Relaxed point defects in MgGa2Se4 (P2/m)

Each is one defect in a periodic cell, named by the atoms that it adds and removes. Nearby atoms may have rearranged, and its site needn't be the most stable one. Unless it was free, the lattice is the bulk crystal's, which may come from another functional.

One Se vacancy (Ga16Mg8Se31, charge +2), relaxed in r2SCAN+rVV10:
55
Lattice="-6.0445 7.756 -7.0633 -6.0445 -7.756 -7.0633 -6.7539 7.756 6.7021" pbc="T T T"
Se -10.644 -1.935 -9.557
Se -10.656 1.937 -9.584
Ga -11.647 0.011 -8.552
Ga -11.647 3.864 -8.551
Se -14.066 3.879 -8.233
Se -7.612 -3.812 -8.109
Se -7.675 0.016 -8.068
Se -7.676 3.857 -8.068
Mg -15.739 5.781 -7.365
Mg -9.222 -1.908 -7.106
Mg -9.276 1.937 -7.115
Mg -9.224 5.785 -7.106
Se -17.196 7.788 -6.441
Se -10.902 -0.007 -6.187
Se -10.902 3.882 -6.186
Se -10.79 7.781 -6.175
Ga -13.018 7.135 -6.026
Ga -13.309 3.79 -5.891
Ga -6.823 -3.862 -5.746
Ga -6.874 0.016 -5.718
Ga -6.874 3.863 -5.718
Ga -6.824 7.741 -5.746
Se -14.318 5.719 -4.782
Se -7.856 9.696 -4.799
Se -7.808 -1.943 -4.694
Se -7.861 1.939 -4.678
Se -7.81 5.822 -4.694
Se -11.065 1.934 -2.839
Se -11.096 9.69 -2.768
Se -10.994 -1.97 -2.731
Se -10.992 5.838 -2.732
Se -4.548 1.937 -2.558
Se -4.6 -1.947 -2.493
Ga -11.978 -0.025 -1.746
Ga -11.976 3.894 -1.745
Ga -12.023 7.757 -1.689
Ga -12.024 11.622 -1.689
Ga -5.516 0.027 -1.523
Ga -5.516 3.847 -1.523
Se -8.021 7.748 -1.17
Se -1.57 -0.068 -1.046
Se -7.943 0.027 -1.039
Se -7.942 3.845 -1.035
Mg -9.757 1.936 -0.566
Mg -9.695 5.846 -0.301
Mg -9.66 9.691 -0.326
Mg -3.013 1.939 -0.243
Se -11.15 3.84 0.624
Se -11.222 7.767 0.66
Se -11.222 11.617 0.66
Se -4.742 3.852 0.89
Ga -6.97 4.497 1.038
Ga -7.265 7.845 1.172
Se -8.297 9.696 2.224
Se -8.269 5.914 2.279

One Se vacancy (Ga16Mg8Se31), relaxed in r2SCAN+rVV10:
55
Lattice="-6.0445 7.756 -7.0633 -6.0445 -7.756 -7.0633 -6.7539 7.756 6.7021" pbc="T T T"
Se -10.633 -1.913 -9.558
Se -10.632 1.906 -9.558
Ga -11.6 3.873 -8.585
Ga -11.662 -0.003 -8.526
Se -14.016 3.781 -8.329
Se -7.655 -3.851 -8.09
Se -7.654 3.842 -8.09
Se -7.658 -0.001 -8.038
Mg -15.489 5.738 -7.487
Mg -9.15 5.888 -7.22
Mg -9.272 -1.947 -7.107
Mg -9.274 1.943 -7.104
Se -10.866 -0.004 -6.174
Se -10.84 3.943 -6.229
Se -10.854 7.753 -6.245
Ga -13.25 3.877 -5.958
Ga -13.239 7.754 -5.99
Ga -6.489 7.754 -5.878
Ga -6.872 -3.898 -5.728
Ga -6.898 -0.002 -5.688
Ga -6.873 3.897 -5.728
Se -14.317 5.846 -5.018
Se -14.313 9.666 -5.02
Se -7.76 5.931 -4.84
Se -7.756 9.578 -4.839
Se -7.871 -1.969 -4.69
Se -7.87 1.965 -4.692
Se -11.014 5.804 -2.668
Se -11.016 9.701 -2.663
Se -4.631 -1.956 -2.577
Se -4.628 1.951 -2.58
Se -11.074 -1.83 -2.516
Se -11.073 1.828 -2.513
Ga -12.003 7.751 -1.651
Ga -12.001 3.869 -1.639
Ga -12 11.64 -1.64
Ga -5.549 -0.001 -1.538
Ga -5.554 3.875 -1.522
Ga -12.215 -0.002 -1.375
Se -1.795 0 -1.39
Se -7.991 -0.001 -1.294
Se -7.971 3.974 -1.266
Se -8.03 7.755 -1.136
Mg -9.442 2.017 -0.424
Mg -3.106 1.863 -0.151
Mg -9.638 5.805 -0.191
Mg -9.638 9.705 -0.19
Se -11.197 3.802 0.705
Se -11.231 7.756 0.713
Se -11.198 11.707 0.705
Se -4.794 3.813 0.835
Ga -7.204 3.88 1.104
Ga -7.234 7.756 1.205
Se -8.176 5.775 2.197
Se -8.176 9.737 2.198

One Se vacancy (Ga16Mg8Se31, charge -2), relaxed in r2SCAN+rVV10:
55
Lattice="-6.0445 7.756 -7.0633 -6.0445 -7.756 -7.0633 -6.7539 7.756 6.7021" pbc="T T T"
Se -10.619 1.903 -9.575
Ga -11.614 3.873 -8.589
Ga -11.64 -0.032 -8.535
Se -14.03 3.834 -8.325
Se -7.586 -3.91 -8.101
Se -7.636 -0.029 -8.097
Se -7.667 3.891 -8.106
Mg -15.53 5.846 -7.376
Mg -9.229 -1.99 -7.148
Mg -9.252 1.929 -7.15
Mg -9.298 5.887 -7.135
Se -17.171 7.789 -6.527
Se -10.846 0.004 -6.2
Se -10.841 3.888 -6.234
Se -10.911 7.769 -6.211
Ga -13.273 3.966 -5.937
Ga -6.8 -3.906 -5.77
Ga -6.848 3.9 -5.771
Ga -6.786 7.774 -5.775
Ga -13.544 8.242 -5.81
Ga -6.848 0.011 -5.74
Se -14.273 5.861 -4.993
Se -7.836 1.965 -4.753
Se -7.767 -1.959 -4.74
Se -7.801 5.85 -4.744
Se -7.77 9.672 -4.708
Se -11.08 1.921 -2.88
Se -11.009 -1.987 -2.777
Se -10.91 5.792 -2.67
Se -11.03 9.644 -2.733
Se -4.617 -1.922 -2.494
Se -4.671 5.758 -2.458
Se -4.677 1.947 -2.447
Ga -11.994 -0.038 -1.789
Ga -11.949 3.858 -1.724
Ga -11.966 7.697 -1.687
Ga -12.015 11.608 -1.75
Se -8.076 -0.101 -1.581
Ga -5.699 -0.001 -1.425
Ga -5.641 3.84 -1.286
Se -8.003 7.742 -1.183
Se -1.582 0.009 -1.016
Se -7.986 3.819 -0.879
Mg -9.534 1.833 -0.711
Mg -9.581 9.695 -0.26
Mg -9.504 5.768 -0.077
Mg -3.259 1.923 -0.033
Se -11.139 3.753 0.619
Se -11.202 11.658 0.587
Se -11.201 7.756 0.659
Se -4.665 3.899 0.915
Ga -7.244 7.815 1.204
Ga -7.224 3.588 1.943
Se -8.211 9.802 2.137
Se -8.306 6.058 2.279

One Se vacancy (Ga16Mg8Se31, charge -1, atomic moments summing to 0.7 μB), relaxed in r2SCAN+rVV10:
55
Lattice="-6.0445 7.756 -7.0633 -6.0445 -7.756 -7.0633 -6.7539 7.756 6.7021" pbc="T T T"
Se -10.619 1.931 -9.558
Se -10.656 -1.963 -9.543
Ga -11.626 -0.014 -8.545
Ga -11.624 3.88 -8.548
Se -14.038 3.869 -8.262
Se -7.624 -3.893 -8.065
Se -7.645 -0.027 -8.068
Se -7.645 3.89 -8.073
Mg -15.576 5.848 -7.278
Mg -9.259 -1.983 -7.114
Mg -9.245 1.933 -7.126
Mg -9.256 5.849 -7.121
Se -17.177 7.837 -6.492
Se -10.847 -0.012 -6.196
Se -10.847 3.881 -6.199
Se -10.839 7.759 -6.189
Ga -13.277 3.912 -5.884
Ga -6.797 7.775 -5.753
Ga -6.796 -3.907 -5.746
Ga -6.842 -0.013 -5.724
Ga -6.844 3.879 -5.727
Ga -13.376 8.146 -5.725
Se -14.254 5.842 -4.901
Se -7.787 -1.973 -4.709
Se -7.831 1.933 -4.72
Se -7.786 5.841 -4.715
Se -7.782 9.688 -4.694
Se -11.135 1.932 -2.905
Se -10.959 -1.959 -2.715
Se -10.961 5.82 -2.712
Se -11.068 9.685 -2.744
Se -4.613 -1.927 -2.485
Se -4.628 1.934 -2.482
Ga -11.995 -0.025 -1.761
Ga -11.994 3.887 -1.754
Ga -11.987 7.728 -1.691
Ga -11.987 11.644 -1.694
Ga -5.611 0.008 -1.416
Ga -5.613 3.859 -1.413
Se -8.013 -0.009 -1.24
Se -8.013 3.872 -1.238
Se -7.994 7.748 -1.194
Se -1.582 0.004 -1.009
Mg -9.625 1.931 -0.761
Mg -9.588 9.687 -0.269
Mg -9.527 5.768 -0.204
Mg -3.239 1.934 -0.036
Se -11.132 3.782 0.579
Se -11.192 11.641 0.649
Se -11.19 7.734 0.651
Se -4.797 3.861 0.876
Ga -7.232 7.709 1.185
Ga -7.332 3.467 1.35
Se -8.23 9.69 2.144
Se -8.207 5.781 2.168

One Se vacancy (Ga16Mg8Se31, charge +1, atomic moments summing to 0.5 μB), loosely relaxed in r2SCAN+rVV10:
55
Lattice="-6.0445 7.756 -7.0633 -6.0445 -7.756 -7.0633 -6.7539 7.756 6.7021" pbc="T T T"
Se -10.635 -1.953 -9.573
Se -10.632 1.92 -9.583
Ga -11.63 -0.012 -8.562
Ga -11.631 3.856 -8.563
Se -14.044 3.873 -8.263
Se -7.647 -3.881 -8.083
Se -7.647 0.002 -8.079
Se -7.648 3.862 -8.081
Mg -15.652 5.801 -7.313
Mg -9.21 -1.924 -7.138
Mg -9.259 1.932 -7.13
Mg -9.238 5.79 -7.133
Se -17.191 7.803 -6.468
Se -10.865 -0.024 -6.203
Se -10.86 3.869 -6.206
Se -10.825 7.749 -6.214
Ga -13.271 3.856 -5.912
Ga -13.244 7.741 -5.83
Ga -6.817 -3.894 -5.744
Ga -6.853 0.002 -5.727
Ga -6.856 3.862 -5.733
Ga -6.813 7.746 -5.745
Se -14.258 5.787 -4.864
Se -7.803 -1.958 -4.714
Se -7.848 1.932 -4.705
Se -7.801 5.816 -4.707
Se -7.818 9.683 -4.741
Se -11.118 1.93 -2.885
Se -11.063 9.683 -2.758
Se -10.969 -1.972 -2.723
Se -10.989 5.815 -2.732
Se -4.614 -1.953 -2.512
Se -4.579 1.9 -2.542
Ga -11.988 -0.037 -1.756
Ga -12.013 3.88 -1.763
Ga -11.996 7.742 -1.699
Ga -11.99 11.623 -1.687
Ga -5.574 -0.013 -1.482
Ga -5.522 3.836 -1.53
Se -8.004 7.726 -1.191
Se -7.991 0.016 -1.124
Se -7.961 3.839 -1.111
Se -1.577 -0.051 -1.027
Mg -9.732 1.919 -0.672
Mg -9.659 5.818 -0.286
Mg -9.611 9.689 -0.308
Mg -3.135 1.886 -0.132
Se -11.147 3.806 0.585
Se -11.201 7.757 0.653
Se -11.201 11.62 0.658
Se -4.763 3.853 0.861
Ga -7.089 4.16 1.103
Ga -7.23 7.782 1.152
Se -8.247 5.842 2.235
Se -8.251 9.686 2.162

One Se vacancy (Ga16Mg8Se31, charge +2), relaxed in HSE06:
55
Lattice="-6.0445 7.756 -7.0633 -6.0445 -7.756 -7.0633 -6.7539 7.756 6.7021" pbc="T T T"
Se -10.61 -1.926 -9.571
Se -10.612 1.92 -9.57
Ga -11.632 -0.004 -8.554
Ga -11.59 3.856 -8.574
Se -14.003 3.764 -8.303
Se -7.65 -3.898 -8.076
Se -7.639 -0.004 -8.08
Se -7.65 3.895 -8.078
Mg -15.408 5.72 -7.449
Mg -9.241 1.914 -7.15
Mg -9.332 5.748 -7.179
Mg -9.244 -1.918 -7.147
Se -10.852 0 -6.204
Se -10.849 3.85 -6.203
Se -10.804 7.756 -6.229
Ga -13.257 3.853 -5.925
Ga -13.216 7.755 -5.937
Ga -6.843 -3.849 -5.753
Ga -6.843 3.848 -5.755
Ga -6.865 0 -5.736
Ga -7.285 7.756 -5.575
Se -14.288 5.835 -4.987
Se -14.285 9.677 -4.987
Se -7.844 -1.943 -4.72
Se -7.845 1.943 -4.72
Se -7.861 5.735 -4.611
Se -7.86 9.776 -4.608
Se -11.002 5.809 -2.688
Se -11.001 9.698 -2.686
Se -10.939 -1.919 -2.625
Se -10.944 1.91 -2.619
Se -4.569 -1.947 -2.533
Se -4.575 1.94 -2.526
Ga -12.197 -0.007 -2.195
Ga -12.004 3.9 -1.671
Ga -11.99 7.753 -1.669
Ga -12.004 11.608 -1.672
Ga -5.545 -0.006 -1.531
Ga -5.545 3.897 -1.508
Se -7.975 0 -1.24
Se -7.959 3.988 -1.237
Se -8.014 7.754 -1.201
Se -1.571 -0.003 -0.903
Mg -9.364 2.033 -0.383
Mg -9.633 5.823 -0.231
Mg -9.632 9.686 -0.231
Mg -3.287 2.006 -0.112
Se -11.182 11.746 0.65
Se -11.183 3.765 0.651
Se -11.204 7.754 0.681
Se -4.806 3.9 0.864
Ga -7.214 3.906 1.14
Ga -7.224 7.755 1.114
Se -8.189 5.827 2.191
Se -8.186 9.687 2.188

One Se vacancy (Ga16Mg8Se31, charge +1, atomic moments summing to 0.6 μB), relaxed in HSE06:
55
Lattice="-6.0445 7.756 -7.0633 -6.0445 -7.756 -7.0633 -6.7539 7.756 6.7021" pbc="T T T"
Se -10.617 -1.916 -9.556
Se -10.619 1.909 -9.555
Ga -11.588 3.859 -8.569
Ga -11.65 -0.004 -8.535
Se -14.002 3.769 -8.317
Se -7.652 -3.867 -8.094
Se -7.639 -0.003 -8.054
Se -7.652 3.863 -8.096
Mg -15.445 5.711 -7.451
Mg -9.252 5.812 -7.174
Mg -9.257 -1.931 -7.129
Mg -9.257 1.927 -7.129
Se -10.853 -0.001 -6.189
Se -10.841 3.894 -6.207
Se -10.849 7.755 -6.221
Ga -13.24 7.755 -5.96
Ga -6.803 7.755 -5.986
Ga -13.252 3.865 -5.946
Ga -6.856 -3.863 -5.754
Ga -6.857 3.862 -5.756
Ga -6.88 0 -5.71
Se -14.306 5.836 -5.003
Se -14.303 9.676 -5.004
Se -7.752 5.891 -4.831
Se -7.75 9.619 -4.828
Se -7.861 -1.958 -4.712
Se -7.862 1.958 -4.712
Se -10.992 5.806 -2.666
Se -10.992 9.7 -2.666
Se -11.04 -1.853 -2.493
Se -4.616 -1.946 -2.537
Se -11.038 1.848 -2.492
Se -4.617 1.939 -2.533
Ga -11.986 7.753 -1.654
Ga -12.236 -0.002 -1.599
Ga -11.997 3.9 -1.631
Ga -11.997 11.607 -1.632
Ga -5.57 -0.004 -1.509
Ga -5.543 3.892 -1.504
Se -8.001 -0.001 -1.26
Se -1.819 -0.001 -1.289
Se -7.957 3.981 -1.254
Se -8.019 7.755 -1.162
Mg -9.401 2.042 -0.386
Mg -9.623 5.818 -0.207
Mg -9.625 9.691 -0.207
Mg -3.207 1.94 -0.106
Se -11.183 3.81 0.697
Se -11.216 7.754 0.699
Se -11.184 11.701 0.696
Se -4.797 3.858 0.859
Ga -7.208 3.892 1.117
Ga -7.221 7.754 1.168
Se -8.183 5.797 2.183
Se -8.18 9.714 2.181

One Se vacancy (Ga16Mg8Se31), relaxed in HSE06:
55
Lattice="-6.0445 7.756 -7.0633 -6.0445 -7.756 -7.0633 -6.7539 7.756 6.7021" pbc="T T T"
Se -10.635 -1.919 -9.546
Se -10.637 1.914 -9.542
Ga -11.597 3.889 -8.583
Ga -11.663 -0.004 -8.525
Se -14.014 3.777 -8.324
Se -7.656 -3.852 -8.083
Se -7.657 3.849 -8.084
Se -7.66 -0.004 -8.039
Mg -15.488 5.73 -7.487
Mg -9.149 5.897 -7.22
Mg -9.272 -1.948 -7.109
Mg -9.272 1.943 -7.107
Se -10.864 -0.001 -6.184
Se -10.836 3.946 -6.235
Se -10.861 7.756 -6.239
Ga -13.247 3.859 -5.96
Ga -13.245 7.757 -5.984
Ga -6.514 7.756 -5.878
Ga -6.866 -3.891 -5.732
Ga -6.892 0 -5.698
Ga -6.867 3.887 -5.732
Se -14.314 5.83 -5.036
Se -14.313 9.683 -5.034
Se -7.757 5.917 -4.85
Se -7.757 9.593 -4.845
Se -7.872 -1.961 -4.708
Se -7.875 1.959 -4.705
Se -11.007 9.706 -2.652
Se -4.613 -1.943 -2.574
Se -4.617 1.936 -2.569
Se -11.013 5.803 -2.649
Se -11.074 -1.829 -2.497
Se -11.071 1.821 -2.495
Ga -11.999 3.865 -1.631
Ga -12.003 7.756 -1.649
Ga -12 11.64 -1.631
Ga -5.553 -0.005 -1.525
Ga -5.551 3.864 -1.52
Ga -12.232 -0.003 -1.377
Se -1.809 -0.002 -1.407
Se -7.998 -0.001 -1.279
Se -7.967 3.975 -1.263
Se -8.03 7.756 -1.139
Mg -9.442 2.025 -0.423
Mg -3.102 1.855 -0.152
Mg -9.632 5.807 -0.194
Mg -9.634 9.703 -0.194
Se -11.188 3.811 0.704
Se -11.224 7.753 0.703
Se -11.189 11.701 0.705
Se -4.79 3.804 0.828
Ga -7.201 3.897 1.102
Ga -7.233 7.755 1.199
Se -8.194 5.786 2.193
Se -8.194 9.724 2.193
